Relaxed point defects in Cu3PSe3S (Cm)

Each is one defect in a periodic cell, named by the atoms that it adds and removes. Nearby atoms may have rearranged, and its site needn't be the most stable one. Unless it was free, the lattice is the bulk crystal's, which may come from another functional.

Cu in place of one P atom (Cu19P5S6Se18, charge -1, atomic moments summing to 0.8 μB), loosely relaxed in r2SCAN:
48
Lattice="3.7582 -7.6942 -5.3348 3.8733 -7.6942 5.3272 -7.6315 -7.6942 0.0075" pbc="T T T"
Se -3.747 -13.408 -3.961
Se 3.892 -9.697 -3.972
Se 0.093 -9.556 -4.022
Se 0.034 -13.497 -3.914
Cu -1.843 -17.234 -2.519
Cu -1.842 -13.514 -2.498
Cu 1.853 -13.31 -2.509
Cu 1.977 -9.703 -2.544
Cu -1.753 -9.469 -2.548
Cu 1.983 -5.673 -2.533
Se -1.73 -19.275 -1.313
Se 2.06 -15.401 -1.341
Se -1.751 -11.498 -1.265
S -1.782 -7.68 -1.262
Se 2.082 -7.703 -1.278
S -1.933 -15.387 -1.211
S 1.868 -11.503 -1.168
S 1.868 -3.847 -1.207
P -3.657 -15.401 0.033
Cu 0.03 -15.392 -0.001
P 3.94 -15.379 0.006
Cu -3.811 -11.488 0.045
Cu 3.866 -11.525 -0.038
Cu -3.642 -7.676 -0.049
Cu 0.04 -7.711 -0.023
Cu -3.795 -3.907 0.025
P 0.145 -3.868 0.04
P 0.154 -19.234 0.062
P 0.142 -11.524 0.068
Se -3.711 -13.543 1.319
Se 3.979 -13.512 1.334
Se 3.924 -9.547 1.335
Se 0.144 -17.397 1.415
Se 0.096 -13.38 1.396
Se 0.115 -9.7 1.413
Se -3.729 -9.566 1.397
Se 0.062 -5.692 1.384
Cu 2.073 -13.601 2.738
Cu 1.993 -5.893 2.746
Cu -1.814 -17.398 2.821
Cu -1.865 -13.39 2.826
Cu -1.895 -9.781 2.777
Cu 2.027 -9.522 2.815
Se -1.777 -15.403 4.029
Se 2.143 -11.581 4.034
S -1.879 -11.564 4.145
S 1.914 -7.68 4.124
Cu 3.871 -7.722 5.262

P in place of one Se atom (Cu18P7S6Se17, charge -1), relaxed in r2SCAN:
48
Lattice="3.7582 -7.6942 -5.3348 3.8733 -7.6942 5.3272 -7.6315 -7.6942 0.0075" pbc="T T T"
Se 0.06 -13.573 -3.967
P -3.782 -13.379 -3.957
Se 3.89 -9.661 -4.002
Se 0.039 -9.548 -3.984
Cu -1.993 -13.559 -2.661
Cu 1.962 -9.694 -2.561
Cu 2.063 -5.618 -2.639
Cu -1.858 -17.204 -2.518
Cu 1.957 -13.325 -2.54
Cu -1.882 -9.517 -2.531
Se -1.705 -19.246 -1.27
Se 2.096 -15.385 -1.305
Se -1.717 -11.588 -1.332
Se 2.092 -7.673 -1.3
S -1.962 -15.352 -1.228
S 1.872 -11.507 -1.212
S -1.938 -7.695 -1.206
S 1.86 -3.858 -1.22
P -3.668 -15.388 0.027
Cu 0.002 -15.418 -0.036
P 3.959 -15.391 0.035
Cu 3.837 -11.557 -0.032
Cu -3.793 -11.55 -0.037
P 0.141 -11.542 0.028
P -3.665 -7.704 0.031
Cu 0.022 -7.71 -0.013
P 0.155 -3.837 0.041
Cu 0.008 -22.904 0.063
P 0.146 -19.365 0.146
Se 0.117 -17.401 1.347
Se 0.104 -13.401 1.337
Se -3.688 -13.551 1.365
Se 3.933 -13.564 1.365
Se 0.119 -9.705 1.376
Se -3.706 -9.553 1.351
Se 3.928 -9.539 1.351
Se 0.115 -5.686 1.357
Cu -1.79 -17.422 2.797
Cu 1.997 -13.574 2.785
Cu -1.794 -13.35 2.811
Cu -1.818 -9.734 2.807
Cu 2.02 -9.493 2.801
Cu 2.019 -5.87 2.802
Se 2.155 -11.55 4.041
Se -1.666 -15.401 4.053
S -1.911 -11.543 4.141
S 1.925 -7.687 4.137
Cu 0.054 -11.569 5.301

P in place of one Cu atom (Cu17P7S6Se18, charge +2), loosely relaxed in r2SCAN:
48
Lattice="3.7582 -7.6942 -5.3348 3.8733 -7.6942 5.3272 -7.6315 -7.6942 0.0075" pbc="T T T"
Cu -0.109 -11.566 -5.316
Se -3.578 -13.728 -4.26
Se 0.051 -13.559 -3.95
Se -0.044 -9.542 -3.962
Se 3.79 -9.7 -3.821
P 2.382 -5.646 -2.727
Cu -1.92 -13.573 -2.565
Cu -1.875 -17.135 -2.493
Cu 1.923 -13.358 -2.492
Cu 1.804 -9.702 -2.515
Cu -1.961 -9.506 -2.533
Se 2.078 -7.587 -1.432
Se -1.733 -19.23 -1.31
Se 2.065 -15.411 -1.258
Se -1.77 -11.556 -1.289
S 1.85 -11.515 -1.203
S -1.977 -7.687 -1.211
S -1.886 -15.341 -1.146
S 1.686 -3.803 -1.045
Cu 0.012 -7.603 -0.094
P 0.138 -19.198 -0.043
P 3.947 -15.455 -0.001
Cu -3.895 -11.561 -0.009
P 0.131 -11.534 0.027
Cu 3.835 -11.526 -0.011
P -3.678 -7.699 0.04
Cu 0.045 -15.372 0.069
P -3.558 -15.319 0.107
P 0.032 -3.809 0.198
Se 0.155 -9.651 1.287
Se 3.887 -9.496 1.337
Se 0.028 -17.464 1.391
Se -3.644 -13.515 1.428
Se 4.053 -13.528 1.383
Se 0.215 -13.347 1.404
Se -3.752 -9.529 1.368
Se 0.068 -5.701 1.414
Cu -1.788 -9.682 2.699
Cu -1.694 -13.297 2.813
Cu 1.996 -9.537 2.809
Cu 2.015 -5.857 2.777
Cu -1.888 -17.486 2.859
Cu 2.161 -13.521 2.85
Se -1.623 -15.412 3.974
S -1.89 -11.474 4.102
Se 2.09 -11.517 4.133
S 1.886 -7.692 4.084
Cu 3.874 -8.057 5.122
